Relaxed structures from a DFT study of the (334)[1-10] symmetric tilt grain boundary in β-Sn

They can include metastable forms and reference structures, such as a clean host or a free molecule. Learned potentials proposed many of the starting structures, and made any amorphous part.

One form of the boundary (Sn84), relaxed in r2SCAN:
84
Lattice="8.3204 0 0 -4.1602 9.5971 0 0 0 30.017" pbc="T T T"
Sn -2.848 9.322 0.124
Sn -0.774 1.883 0.429
Sn 1.299 4.071 0.812
Sn -0.719 6.302 1.199
Sn 1.37 8.537 1.418
Sn 3.425 1.151 1.799
Sn 5.504 3.337 2.198
Sn 3.349 5.542 2.483
Sn -2.878 7.672 2.869
Sn 7.56 0.36 3.256
Sn 1.312 2.58 3.469
Sn -0.804 4.74 4
Sn 1.316 6.825 4.344
Sn -0.66 9.051 4.311
Sn 5.574 1.598 5.183
Sn 3.557 3.739 5.167
Sn 5.276 6.093 5.58
Sn 3.531 8.489 5.938
Sn 2.062 0.177 6.812
Sn -0.847 3.223 6.854
Sn 1.234 6.358 7.311
Sn 1.978 3.005 7.507
Sn 0.819 9.318 7.543
Sn -1.586 5.794 8.084
Sn 7.042 1.404 9.134
Sn -3.492 8.792 9.227
Sn 2.909 6.57 9.691
Sn 4.933 4.48 10.049
Sn 2.855 2.358 10.279
Sn 4.766 0.093 10.649
Sn -1.324 7.395 10.799
Sn 0.764 5.278 11.399
Sn -1.254 3.055 11.661
Sn 0.814 0.814 11.947
Sn 2.815 8.286 12.321
Sn 4.954 6.076 12.676
Sn 2.872 3.847 13.009
Sn 4.962 1.7 13.414
Sn -1.256 9.065 13.735
Sn 0.766 6.827 14.028
Sn -1.356 4.711 14.502
Sn 0.723 2.501 14.694
Sn 7.008 0.275 15.133
Sn 4.934 7.714 15.437
Sn 2.862 5.527 15.821
Sn 4.879 3.295 16.207
Sn 2.791 1.06 16.426
Sn 0.736 8.446 16.808
Sn -1.344 6.26 17.206
Sn 0.812 4.056 17.491
Sn 7.039 1.925 17.878
Sn -3.4 9.237 18.265
Sn 2.849 7.017 18.478
Sn 4.964 4.857 19.009
Sn 4.82 0.546 19.32
Sn 2.844 2.772 19.352
Sn 0.603 5.858 20.175
Sn -1.414 7.999 20.191
Sn -1.116 3.504 20.589
Sn 0.629 1.108 20.946
Sn 2.098 9.42 21.82
Sn 5.007 6.374 21.863
Sn 2.927 3.239 22.32
Sn 2.182 6.592 22.515
Sn 3.341 0.279 22.551
Sn 5.746 3.803 23.092
Sn -2.882 8.193 24.142
Sn 7.652 0.805 24.235
Sn 1.252 3.027 24.7
Sn -0.773 5.117 25.057
Sn 1.305 7.24 25.287
Sn -0.606 9.504 25.658
Sn 5.484 2.202 25.808
Sn 3.396 4.319 26.407
Sn 5.415 6.542 26.67
Sn 3.346 8.783 26.955
Sn 1.345 1.311 27.329
Sn -0.794 3.521 27.685
Sn 1.288 5.75 28.017
Sn -0.802 7.898 28.422
Sn 5.416 0.532 28.743
Sn 3.394 2.77 29.037
Sn 5.516 4.886 29.51
Sn 3.437 7.096 29.702

One form of the boundary (Sn82), relaxed in r2SCAN:
82
Lattice="8.3204 0 0 -4.1602 9.5971 0 0 0 28.983" pbc="T T T"
Sn -1.575 9.169 0.338
Sn 0.553 1.817 0.485
Sn 2.586 4.025 0.949
Sn 0.47 6.196 1.341
Sn 2.571 8.376 1.617
Sn 4.644 0.953 2.09
Sn 6.678 3.125 2.152
Sn 4.617 5.469 2.771
Sn 0.449 0.363 3.202
Sn -1.592 7.685 3.199
Sn 2.499 2.45 3.622
Sn 0.422 4.608 3.956
Sn 2.503 6.83 4.52
Sn 0.629 9.057 4.875
Sn 6.047 4.249 5.246
Sn 7.079 1.393 5.465
Sn -3.303 7.855 5.728
Sn 3.637 2.648 6.384
Sn 1.864 4.981 6.789
Sn 1.295 0.866 7.182
Sn -0.529 8.335 7.541
Sn -2.483 5.975 7.883
Sn -0.477 3.771 8.188
Sn 5.698 1.589 8.441
Sn 3.632 8.991 9.044
Sn 1.585 6.845 9.149
Sn 3.675 4.582 9.5
Sn 1.623 2.364 9.972
Sn 3.679 0.188 10.269
Sn -2.538 7.599 10.642
Sn -0.477 5.375 10.896
Sn 5.767 3.133 11.235
Sn 7.827 0.986 11.68
Sn 1.586 8.397 12.019
Sn 3.643 6.137 12.203
Sn 1.574 3.974 12.69
Sn 3.688 1.804 13.02
Sn -2.541 9.208 13.401
Sn -0.492 6.985 13.761
Sn 5.728 4.794 14.033
Sn -0.517 2.633 14.423
Sn 5.735 0.429 14.829
Sn 3.608 7.781 14.977
Sn 1.574 5.573 15.44
Sn 3.69 3.402 15.833
Sn 1.589 1.221 16.109
Sn -2.517 6.472 16.644
Sn -0.484 8.644 16.581
Sn -0.457 4.129 17.262
Sn 5.752 1.912 17.691
Sn 3.711 9.234 17.693
Sn 1.661 7.147 18.114
Sn 3.738 4.989 18.447
Sn 1.658 2.767 19.012
Sn 3.531 0.54 19.367
Sn -1.887 5.348 19.737
Sn -2.919 8.204 19.957
Sn 7.463 1.742 20.22
Sn 0.523 6.949 20.875
Sn 2.296 4.617 21.281
Sn 2.865 8.731 21.674
Sn 4.689 1.262 22.033
Sn 6.643 3.622 22.375
Sn 4.637 5.826 22.68
Sn -1.537 8.008 22.932
Sn 0.528 0.606 23.535
Sn 2.575 2.752 23.641
Sn 0.485 5.016 23.991
Sn 2.537 7.233 24.464
Sn 0.481 9.409 24.76
Sn 6.699 1.998 25.133
Sn 4.638 4.222 25.388
Sn -1.607 6.464 25.726
Sn -3.667 8.611 26.171
Sn 2.574 1.2 26.511
Sn 0.517 3.461 26.694
Sn 2.586 5.623 27.181
Sn 0.472 7.793 27.511
Sn 6.702 0.389 27.892
Sn 4.652 2.612 28.252
Sn -1.567 4.803 28.524
Sn 4.677 6.964 28.914

One form of the boundary (Sn164), relaxed in r2SCAN:
164
Lattice="12.4805 -9.5971 0 4.1602 9.5971 0 0 0 28.9687" pbc="T T T"
Sn 2.581 1.223 0.167
Sn 10.902 1.223 0.167
Sn 13.002 -6.112 0.329
Sn 8.842 3.484 0.329
Sn 6.761 -3.967 0.843
Sn 2.601 5.631 0.843
Sn 4.656 -1.784 1.149
Sn 12.976 -1.784 1.15
Sn 6.722 0.41 1.548
Sn 15.043 0.409 1.548
Sn 4.669 2.635 1.895
Sn 12.99 2.634 1.896
Sn 10.924 -4.764 2.169
Sn 6.765 4.834 2.168
Sn 8.85 -2.597 2.545
Sn 4.69 7 2.547
Sn 2.615 -0.409 2.961
Sn 10.936 -0.41 2.963
Sn 13.054 -7.761 3.124
Sn 8.894 1.836 3.124
Sn 2.608 4.044 3.583
Sn 10.928 4.044 3.583
Sn 4.645 -3.378 3.966
Sn 12.965 -3.378 3.966
Sn 6.752 -1.203 4.261
Sn 15.072 -1.203 4.262
Sn 4.669 0.982 4.707
Sn 12.989 0.982 4.708
Sn 10.855 -6.44 4.769
Sn 6.695 3.158 4.768
Sn 8.798 -4.098 5.389
Sn 4.638 5.5 5.389
Sn 2.586 -1.893 5.84
Sn 10.906 -1.894 5.842
Sn 0.485 0.373 5.829
Sn 8.806 0.373 5.829
Sn 2.528 2.462 6.259
Sn 10.847 2.463 6.259
Sn 12.933 -4.974 6.579
Sn 8.772 4.623 6.579
Sn 6.688 -2.756 7.156
Sn 15.008 -2.755 7.155
Sn 4.817 -0.524 7.499
Sn 13.137 -0.523 7.5
Sn 10.232 -5.348 7.865
Sn 6.071 4.25 7.864
Sn 11.273 -8.198 8.086
Sn 7.112 1.4 8.085
Sn 9.2 -1.743 8.389
Sn 5.041 7.853 8.386
Sn 3.669 2.649 9.016
Sn 11.99 2.648 9.016
Sn 6.042 -4.622 9.412
Sn 14.361 -4.621 9.411
Sn 1.32 0.877 9.816
Sn 9.639 0.879 9.816
Sn 3.655 -1.273 10.155
Sn 11.974 -1.273 10.155
Sn 10.008 -3.645 10.524
Sn 5.848 5.954 10.524
Sn 12.018 -5.851 10.796
Sn 7.858 3.747 10.795
Sn 5.711 1.564 11.068
Sn 14.031 1.564 11.068
Sn 7.802 -0.638 11.636
Sn 16.123 -0.637 11.637
Sn 5.753 -2.778 11.782
Sn 14.074 -2.779 11.782
Sn 7.842 -5.052 12.113
Sn 3.682 4.546 12.112
Sn 1.622 2.343 12.614
Sn 9.941 2.342 12.613
Sn 3.68 0.159 12.891
Sn 12 0.159 12.891
Sn 9.942 -2.016 13.264
Sn 5.782 7.581 13.265
Sn 11.997 -4.254 13.505
Sn 7.836 5.343 13.505
Sn 9.923 -6.493 13.865
Sn 5.762 3.105 13.864
Sn 11.979 -8.649 14.285
Sn 7.819 0.948 14.285
Sn 5.739 -1.223 14.652
Sn 14.059 -1.223 14.651
Sn 7.798 -3.484 14.813
Sn 3.638 6.112 14.813
Sn 14.04 -5.631 15.328
Sn 9.879 3.967 15.327
Sn 3.665 1.784 15.634
Sn 11.985 1.784 15.634
Sn 1.598 -0.409 16.032
Sn 9.918 -0.41 16.032
Sn 3.651 -2.634 16.38
Sn 11.971 -2.635 16.38
Sn 9.876 -4.834 16.653
Sn 5.717 4.764 16.654
Sn 11.951 -7 17.031
Sn 7.791 2.597 17.03
Sn 5.705 0.41 17.447
Sn 14.025 0.409 17.446
Sn 7.746 -1.836 17.608
Sn 3.586 7.761 17.608
Sn 5.712 -4.044 18.067
Sn 14.033 -4.044 18.067
Sn 3.675 3.378 18.45
Sn 11.996 3.378 18.451
Sn 1.568 1.203 18.746
Sn 9.889 1.203 18.745
Sn 3.652 -0.982 19.192
Sn 11.972 -0.982 19.191
Sn 9.946 -3.158 19.253
Sn 5.786 6.44 19.254
Sn 12.003 -5.5 19.873
Sn 7.843 4.098 19.873
Sn 7.834 -0.373 20.313
Sn 16.155 -0.373 20.313
Sn 5.735 1.894 20.326
Sn 14.055 1.893 20.325
Sn 5.793 -2.463 20.743
Sn 14.113 -2.462 20.743
Sn 7.868 -4.623 21.064
Sn 3.708 4.974 21.063
Sn 1.633 2.755 21.64
Sn 9.953 2.756 21.64
Sn 3.504 0.523 21.984
Sn 11.823 0.524 21.984
Sn 10.569 -4.25 22.349
Sn 6.409 5.348 22.349
Sn 9.528 -1.4 22.569
Sn 5.368 8.198 22.571
Sn 11.6 -7.853 22.87
Sn 7.441 1.743 22.873
Sn 4.651 -2.648 23.5
Sn 12.971 -2.649 23.5
Sn 2.279 4.621 23.896
Sn 10.599 4.622 23.897
Sn 7.001 -0.879 24.3
Sn 15.32 -0.877 24.301
Sn 4.666 1.273 24.639
Sn 12.986 1.273 24.639
Sn 10.792 -5.954 25.008
Sn 6.632 3.645 25.008
Sn 8.782 -3.747 25.28
Sn 4.622 5.851 25.28
Sn 2.61 -1.564 25.552
Sn 10.93 -1.564 25.552
Sn 0.518 0.637 26.121
Sn 8.839 0.638 26.12
Sn 2.567 2.779 26.266
Sn 10.888 2.778 26.266
Sn 12.959 -4.546 26.597
Sn 8.799 5.052 26.598
Sn 6.699 -2.342 27.098
Sn 15.019 -2.343 27.098
Sn 4.641 -0.159 27.375
Sn 12.961 -0.159 27.375
Sn 10.859 -7.581 27.75
Sn 6.699 2.016 27.748
Sn 8.804 -5.343 27.99
Sn 4.644 4.254 27.99
Sn 10.878 -3.105 28.349
Sn 6.718 6.493 28.349
Sn 8.822 -0.948 28.769
Sn 4.661 8.649 28.769

One form of the boundary (Sn170), relaxed in r2SCAN:
170
Lattice="8.3204 0 0 0 19.1943 0 0 0 30.3585" pbc="T T T"
Sn 5.542 16.877 0.036
Sn 3.479 9.519 0.136
Sn 7.584 19.133 0.196
Sn 1.357 11.643 0.598
Sn 5.481 2.073 0.678
Sn 3.404 13.861 0.86
Sn 7.512 4.333 0.986
Sn 5.46 6.593 1.269
Sn 1.334 16.011 1.319
Sn 3.39 18.389 1.595
Sn 7.626 8.668 1.711
Sn 5.516 10.831 1.948
Sn 1.254 1.312 2.1
Sn 7.567 13.063 2.231
Sn 3.453 3.535 2.411
Sn 1.303 5.703 2.736
Sn 5.531 15.212 2.668
Sn 7.678 17.581 2.983
Sn 3.395 7.894 3.101
Sn 1.439 10.16 3.289
Sn 5.45 0.438 3.439
Sn 3.491 12.39 3.613
Sn 7.51 2.628 3.947
Sn 5.653 4.968 4.044
Sn 3.186 16.537 3.968
Sn 1.243 14.282 4.117
Sn 7.571 7.219 4.444
Sn 5.544 9.393 4.643
Sn 3.179 1.769 5
Sn 7.652 11.449 5.041
Sn 1.216 18.781 5.085
Sn 1.4 4.108 5.415
Sn 7.125 15.745 5.406
Sn 3.371 6.288 5.636
Sn 5.393 13.332 5.691
Sn 5.616 18.187 6.21
Sn 7.541 1.219 6.625
Sn 3.823 10.688 6.687
Sn 2.92 17.075 6.98
Sn 5.477 4.642 7.14
Sn 0.12 7.874 7.235
Sn 0.931 14.625 7.246
Sn 1.091 11.637 7.386
Sn 4.627 1.893 7.575
Sn 8.314 5.038 7.853
Sn 2.925 8.152 7.888
Sn 4.522 14.782 8.166
Sn 6.47 17.048 8.818
Sn 2.365 3.532 8.961
Sn 6.982 13.223 9.031
Sn 0.657 1.145 9.193
Sn 5.142 10.883 9.29
Sn 4.739 6.38 9.519
Sn 6.812 8.483 9.584
Sn 2.664 18.261 9.689
Sn 0.713 16.061 9.958
Sn 6.846 4.265 10.415
Sn 0.847 11.619 10.439
Sn 2.78 13.892 10.409
Sn 4.863 2.019 10.568
Sn 2.866 9.469 10.778
Sn 6.961 0.003 11.045
Sn 0.688 7.374 11.341
Sn 4.812 16.829 11.369
Sn 2.779 5.167 11.494
Sn 6.999 14.673 11.739
Sn 0.681 2.84 11.935
Sn 4.907 12.464 11.999
Sn 7.026 10.314 12.256
Sn 2.784 0.741 12.398
Sn 4.875 8.117 12.624
Sn 0.699 17.67 12.708
Sn 6.903 5.891 12.979
Sn 2.75 15.435 13.122
Sn 4.785 3.686 13.313
Sn 0.698 13.249 13.471
Sn 2.756 11.036 13.593
Sn 6.894 1.526 13.82
Sn 0.716 8.861 13.996
Sn 4.904 18.432 13.982
Sn 2.802 6.701 14.346
Sn 0.737 4.51 14.629
Sn 6.977 16.309 14.573
Sn 4.908 14.108 14.788
Sn 6.929 11.849 15.138
Sn 2.778 2.317 15.215
Sn 4.841 9.676 15.315
Sn 0.736 0.062 15.375
Sn 6.963 7.552 15.777
Sn 2.839 17.121 15.857
Sn 4.916 5.334 16.04
Sn 0.808 14.861 16.165
Sn 2.86 12.601 16.448
Sn 6.986 3.183 16.499
Sn 4.93 0.806 16.774
Sn 0.694 10.526 16.89
Sn 2.804 8.363 17.127
Sn 7.067 17.882 17.28
Sn 0.754 6.131 17.41
Sn 4.867 15.66 17.591
Sn 2.789 3.982 17.847
Sn 7.018 13.491 17.916
Sn 0.642 1.613 18.163
Sn 4.925 11.3 18.28
Sn 6.881 9.035 18.468
Sn 2.87 18.757 18.618
Sn 4.83 6.804 18.792
Sn 5.134 2.657 19.147
Sn 0.811 16.566 19.126
Sn 2.667 14.226 19.224
Sn 7.077 4.912 19.297
Sn 0.749 11.975 19.623
Sn 2.777 9.802 19.823
Sn 0.668 7.745 20.221
Sn 5.142 17.426 20.18
Sn 7.104 0.413 20.264
Sn 1.195 3.45 20.585
Sn 6.92 15.087 20.594
Sn 4.95 12.906 20.815
Sn 2.928 5.863 20.87
Sn 2.704 1.007 21.389
Sn 0.779 17.975 21.804
Sn 4.497 8.506 21.866
Sn 5.401 2.119 22.159
Sn 2.844 14.552 22.319
Sn 7.389 4.57 22.425
Sn 8.2 11.32 22.414
Sn 7.23 7.557 22.566
Sn 3.693 17.301 22.754
Sn 0.006 14.156 23.033
Sn 5.396 11.043 23.067
Sn 3.798 4.412 23.345
Sn 1.85 2.146 23.997
Sn 5.955 15.662 24.14
Sn 1.339 5.971 24.21
Sn 7.663 18.049 24.372
Sn 3.178 8.311 24.469
Sn 3.582 12.815 24.698
Sn 1.508 10.711 24.763
Sn 5.657 0.933 24.869
Sn 7.607 3.133 25.137
Sn 5.541 5.302 25.588
Sn 7.474 7.575 25.618
Sn 1.474 14.93 25.595
Sn 3.457 17.175 25.747
Sn 5.455 9.725 25.957
Sn 1.359 19.191 26.224
Sn 3.508 2.365 26.548
Sn 7.633 11.82 26.52
Sn 5.541 14.027 26.673
Sn 1.322 4.521 26.918
Sn 7.64 16.354 27.115
Sn 3.413 6.73 27.178
Sn 1.295 8.88 27.435
Sn 5.536 18.453 27.578
Sn 3.446 11.078 27.803
Sn 7.621 1.524 27.887
Sn 1.417 13.303 28.158
Sn 5.57 3.759 28.302
Sn 3.536 15.508 28.492
Sn 7.622 5.945 28.651
Sn 5.565 8.159 28.772
Sn 1.427 17.669 28.999
Sn 3.416 0.762 29.161
Sn 7.604 10.333 29.175
Sn 5.519 12.493 29.525
Sn 1.344 2.886 29.753
Sn 7.584 14.684 29.809
Sn 3.412 5.086 29.967
Sn 1.391 7.346 30.317

One form of the boundary (Sn162), relaxed in r2SCAN:
162
Lattice="8.3204 0 0 0 19.1943 0 0 0 28.7155" pbc="T T T"
Sn 2.66 18.743 0.281
Sn 0.632 1.801 0.426
Sn 6.967 9.093 0.382
Sn 4.835 11.233 0.654
Sn 2.713 3.982 0.942
Sn 6.824 13.538 0.893
Sn 0.705 6.235 1.197
Sn 4.719 15.712 1.31
Sn 6.761 17.951 1.544
Sn 2.805 8.396 1.555
Sn 4.682 0.961 2.059
Sn 2.561 12.661 2.052
Sn 6.749 3.12 2.168
Sn 0.614 10.42 2.277
Sn 0.52 15.008 2.656
Sn 4.637 5.533 2.777
Sn 0.481 0.362 3.114
Sn 6.954 7.501 3.085
Sn 2.612 17.243 3.083
Sn 4.772 9.593 3.54
Sn 2.529 2.434 3.597
Sn 6.646 11.911 3.569
Sn 0.443 4.707 3.848
Sn 4.598 14.099 3.885
Sn 6.706 16.398 4.372
Sn 0.882 8.664 4.827
Sn 4.814 18.601 4.767
Sn 3.425 7.057 5.126
Sn 6.034 4.179 5.159
Sn 1.867 13.82 5.158
Sn 7.058 1.364 5.345
Sn 2.87 10.938 5.479
Sn 0.887 17.427 5.596
Sn 7.734 12.36 6.336
Sn 3.552 2.77 6.371
Sn 1.685 5.052 6.556
Sn 5.928 14.653 6.652
Sn 1.247 0.883 7.028
Sn 5.498 10.436 7.065
Sn 7.543 8.25 7.24
Sn 5.444 6.172 7.44
Sn 3.578 17.983 7.412
Sn 1.61 15.592 7.805
Sn 3.602 13.366 8.002
Sn 7.617 3.96 8.085
Sn 5.643 1.604 8.298
Sn 1.405 11.257 8.368
Sn 3.489 9.015 8.799
Sn 7.725 18.605 8.872
Sn 1.371 6.918 8.983
Sn 5.67 16.472 9.033
Sn 7.734 14.171 9.35
Sn 3.55 4.714 9.408
Sn 1.467 2.465 9.725
Sn 5.667 11.951 9.767
Sn 7.689 9.714 9.995
Sn 3.554 0.289 10.122
Sn 5.579 7.591 10.457
Sn 1.544 17.233 10.51
Sn 3.59 14.982 10.743
Sn 7.673 5.453 10.792
Sn 5.636 3.174 11.018
Sn 1.498 12.781 11.128
Sn 7.748 1.039 11.481
Sn 3.537 10.588 11.472
Sn 1.438 8.444 11.82
Sn 5.646 18.046 11.845
Sn 7.69 15.764 12.033
Sn 3.507 6.249 12.207
Sn 1.472 4.011 12.476
Sn 5.622 13.609 12.562
Sn 7.703 11.38 12.786
Sn 3.6 1.852 12.869
Sn 5.612 9.23 13.223
Sn 1.527 18.845 13.218
Sn 3.563 16.612 13.547
Sn 7.704 7.066 13.619
Sn 5.653 4.812 13.845
Sn 1.43 14.447 13.907
Sn 3.46 12.249 14.218
Sn 7.736 2.658 14.25
Sn 5.661 0.451 14.639
Sn 1.353 10.101 14.74
Sn 7.688 17.393 14.784
Sn 3.486 7.961 15.012
Sn 1.496 5.656 15.25
Sn 5.607 15.212 15.3
Sn 7.615 12.959 15.554
Sn 3.601 3.482 15.668
Sn 1.56 1.243 15.902
Sn 5.515 10.799 15.912
Sn 5.759 6.533 16.41
Sn 3.639 18.233 16.416
Sn 1.572 16.074 16.526
Sn 7.707 8.774 16.635
Sn 7.8 4.186 17.014
Sn 3.683 13.661 17.135
Sn 5.708 1.951 17.441
Sn 1.366 11.693 17.442
Sn 7.839 18.832 17.472
Sn 1.675 7.283 17.927
Sn 3.548 9.601 17.897
Sn 5.791 16.76 17.955
Sn 3.722 5.095 18.242
Sn 7.877 14.488 18.206
Sn 1.615 2.797 18.73
Sn 3.506 0.593 19.125
Sn 7.438 10.531 19.185
Sn 6.453 5.374 19.515
Sn 4.895 12.137 19.484
Sn 2.286 15.015 19.516
Sn 1.262 17.831 19.703
Sn 5.45 8.256 19.837
Sn 7.433 1.768 19.953
Sn 0.587 6.835 20.693
Sn 4.768 16.425 20.729
Sn 6.636 14.142 20.914
Sn 2.392 4.541 21.009
Sn 2.823 8.758 21.422
Sn 7.073 18.311 21.386
Sn 0.777 10.944 21.598
Sn 4.743 1.211 21.77
Sn 2.876 13.022 21.798
Sn 6.71 3.602 22.162
Sn 4.718 5.828 22.36
Sn 0.703 15.235 22.443
Sn 6.916 7.937 22.726
Sn 2.677 17.59 22.655
Sn 0.596 0.589 23.23
Sn 4.831 10.18 23.157
Sn 6.949 12.276 23.34
Sn 2.65 2.722 23.39
Sn 0.587 5.024 23.707
Sn 4.771 14.48 23.766
Sn 2.653 7.243 24.125
Sn 6.853 16.729 24.083
Sn 0.632 9.48 24.352
Sn 4.767 18.905 24.479
Sn 2.741 11.603 24.815
Sn 6.777 1.961 24.868
Sn 4.73 4.212 25.101
Sn 0.647 13.742 25.15
Sn 2.685 16.02 25.376
Sn 6.822 6.413 25.486
Sn 4.784 8.607 25.83
Sn 0.572 18.156 25.839
Sn 2.674 1.149 26.202
Sn 6.883 10.75 26.178
Sn 0.63 3.43 26.391
Sn 4.813 12.946 26.565
Sn 6.849 15.183 26.834
Sn 2.699 5.586 26.919
Sn 0.617 7.814 27.144
Sn 4.72 17.342 27.226
Sn 6.793 0.349 27.576
Sn 2.709 9.964 27.581
Sn 4.757 2.582 27.905
Sn 0.616 12.128 27.976
Sn 2.667 14.382 28.203
Sn 6.891 4.747 28.265
Sn 4.86 6.945 28.575
Sn 0.585 16.536 28.608

The cleaved cell (Sn84), relaxed in r2SCAN:
84
Lattice="8.3204 0 0 -4.1602 9.5971 0 0 0 43.017" pbc="T T F"
Sn 1.425 7.039 6.982
Sn 6.003 4.002 7.192
Sn 2.152 1.468 7.492
Sn 4.94 0.219 7.784
Sn 0.693 4.125 8.045
Sn -1.354 6.685 8.024
Sn 7.256 1.652 8.836
Sn -3.273 8.84 9.107
Sn 2.936 6.727 9.486
Sn 4.845 4.436 9.851
Sn 2.888 2.218 10.271
Sn 4.858 0.007 10.75
Sn 0.851 5.024 10.979
Sn -1.169 7.305 10.96
Sn -1.26 2.933 11.591
Sn 0.856 0.668 11.936
Sn 2.872 8.131 12.223
Sn 5.036 5.934 12.584
Sn 2.805 3.843 13.024
Sn 4.957 1.643 13.367
Sn -1.276 9.043 13.834
Sn 0.778 6.77 13.963
Sn -1.321 4.613 14.467
Sn 0.723 2.379 14.64
Sn 6.989 0.192 15.1
Sn 4.908 7.601 15.403
Sn 2.829 5.456 15.805
Sn 4.895 3.255 16.229
Sn 2.786 1.028 16.504
Sn 0.747 8.341 16.742
Sn -1.352 6.169 17.184
Sn 0.812 3.947 17.496
Sn 7.032 1.815 17.885
Sn -3.413 9.136 18.252
Sn 2.829 6.944 18.504
Sn 4.938 4.767 18.977
Sn 4.796 0.47 19.326
Sn 2.815 2.698 19.439
Sn 0.578 5.759 20.149
Sn -1.428 7.902 20.163
Sn -1.162 3.431 20.606
Sn 0.588 1.043 20.916
Sn 2.062 9.368 21.847
Sn 4.999 6.336 21.891
Sn 2.961 3.2 22.393
Sn 3.274 0.214 22.538
Sn 2.162 6.527 22.489
Sn 5.763 3.785 23.144
Sn -2.963 8.182 24.146
Sn 7.572 0.805 24.254
Sn 1.243 2.956 24.728
Sn -0.764 5.049 25.138
Sn 1.352 7.135 25.312
Sn -0.604 9.41 25.652
Sn 5.433 2.142 25.941
Sn 3.353 4.317 26.395
Sn 5.406 6.519 26.655
Sn 3.313 8.762 26.993
Sn 1.356 1.252 27.393
Sn -0.806 3.474 27.755
Sn 1.302 5.695 28.161
Sn -0.76 7.887 28.341
Sn 5.422 0.518 28.824
Sn 3.381 2.783 29.08
Sn 5.55 4.837 29.645
Sn 3.505 7.076 29.709
Sn -2.751 9.233 30.117
Sn -0.667 1.773 30.485
Sn 1.299 4.011 30.932
Sn -0.744 6.193 31.387
Sn 1.381 8.377 31.629
Sn 3.422 1.099 31.783
Sn 5.599 3.158 32.313
Sn 3.405 5.578 32.429
Sn 7.631 0.354 33.35
Sn -2.823 7.582 33.519
Sn 1.412 2.555 33.626
Sn -0.696 4.794 34.116
Sn -0.341 9.066 34.257
Sn 1.517 6.782 34.399
Sn 3.967 3.663 34.81
Sn 5.748 1.322 35.476
Sn 5.54 5.866 36.035
Sn 3.535 8.24 35.966

The cleaved cell (Sn84), relaxed in r2SCAN:
84
Lattice="8.3204 0 0 -4.1602 9.5971 0 0 0 43.017" pbc="T T F"
Sn -1.357 9.104 6.894
Sn 3.293 7.334 7.315
Sn 5.15 4.267 7.735
Sn 1.592 2.061 8.109
Sn 1.387 5.141 8.173
Sn 1.272 9.285 8.249
Sn -1.302 6.406 8.408
Sn 7.001 2.101 8.665
Sn -3.132 8.791 9.424
Sn 2.866 6.903 10.255
Sn 4.696 4.505 10.621
Sn 2.81 2.159 10.782
Sn 4.841 0.039 11.102
Sn 0.578 5.074 11.169
Sn -1.28 7.402 11.379
Sn 6.934 2.776 11.554
Sn 0.786 0.947 12.587
Sn 2.828 8.412 12.896
Sn 4.993 6.214 13.199
Sn 2.7 4.059 13.283
Sn 4.962 1.967 13.878
Sn -1.207 9.248 14.321
Sn 0.766 6.915 14.518
Sn -1.342 4.767 14.939
Sn 0.705 2.581 15.108
Sn 6.929 0.436 15.639
Sn -3.409 7.911 15.978
Sn 2.852 5.699 16.36
Sn 4.859 3.453 16.754
Sn 2.742 1.256 16.957
Sn 0.692 8.526 17.244
Sn -1.37 6.319 17.571
Sn 0.853 4.223 18.085
Sn 7.038 2.098 18.439
Sn -3.389 9.424 18.849
Sn 2.848 7.222 19.01
Sn 4.936 5.039 19.487
Sn 4.806 0.662 19.815
Sn 2.85 2.912 19.979
Sn 0.59 6.025 20.656
Sn -1.459 8.137 20.761
Sn -1.137 3.68 21.083
Sn 0.612 1.298 21.527
Sn 2.062 9.567 22.36
Sn 5.046 6.517 22.471
Sn 2.974 3.371 22.956
Sn 2.205 6.726 22.978
Sn 3.304 0.393 23.105
Sn 5.809 3.944 23.628
Sn 7.573 0.929 24.8
Sn -2.96 8.297 24.788
Sn 1.316 2.982 25.326
Sn -0.695 5.072 25.667
Sn 1.421 7.14 25.818
Sn -0.552 9.357 26.212
Sn 5.481 2.054 26.639
Sn 3.428 4.308 26.996
Sn 5.504 6.476 27.252
Sn 3.395 8.709 27.544
Sn 1.447 1.229 27.978
Sn -0.704 3.496 28.274
Sn 1.35 5.706 28.774
Sn -0.695 7.914 28.962
Sn 5.492 0.539 29.346
Sn 3.493 2.782 29.682
Sn 5.606 4.88 30.065
Sn 3.536 7.064 30.334
Sn -2.699 9.139 30.826
Sn -0.649 1.665 31.029
Sn 1.294 3.934 31.397
Sn -0.92 5.883 32.278
Sn 1.323 8.106 32.332
Sn 3.535 0.955 32.402
Sn 5.618 3.076 33.051
Sn 3.506 5.433 33.146
Sn 7.613 0.287 33.717
Sn -2.693 7.75 33.916
Sn 1.456 2.498 34.042
Sn -0.618 4.407 34.979
Sn -0.205 9.134 35.043
Sn 1.351 6.646 35.071
Sn 3.744 3.496 35.593
Sn 6.058 1.712 35.906
Sn 4.097 6.376 36.123
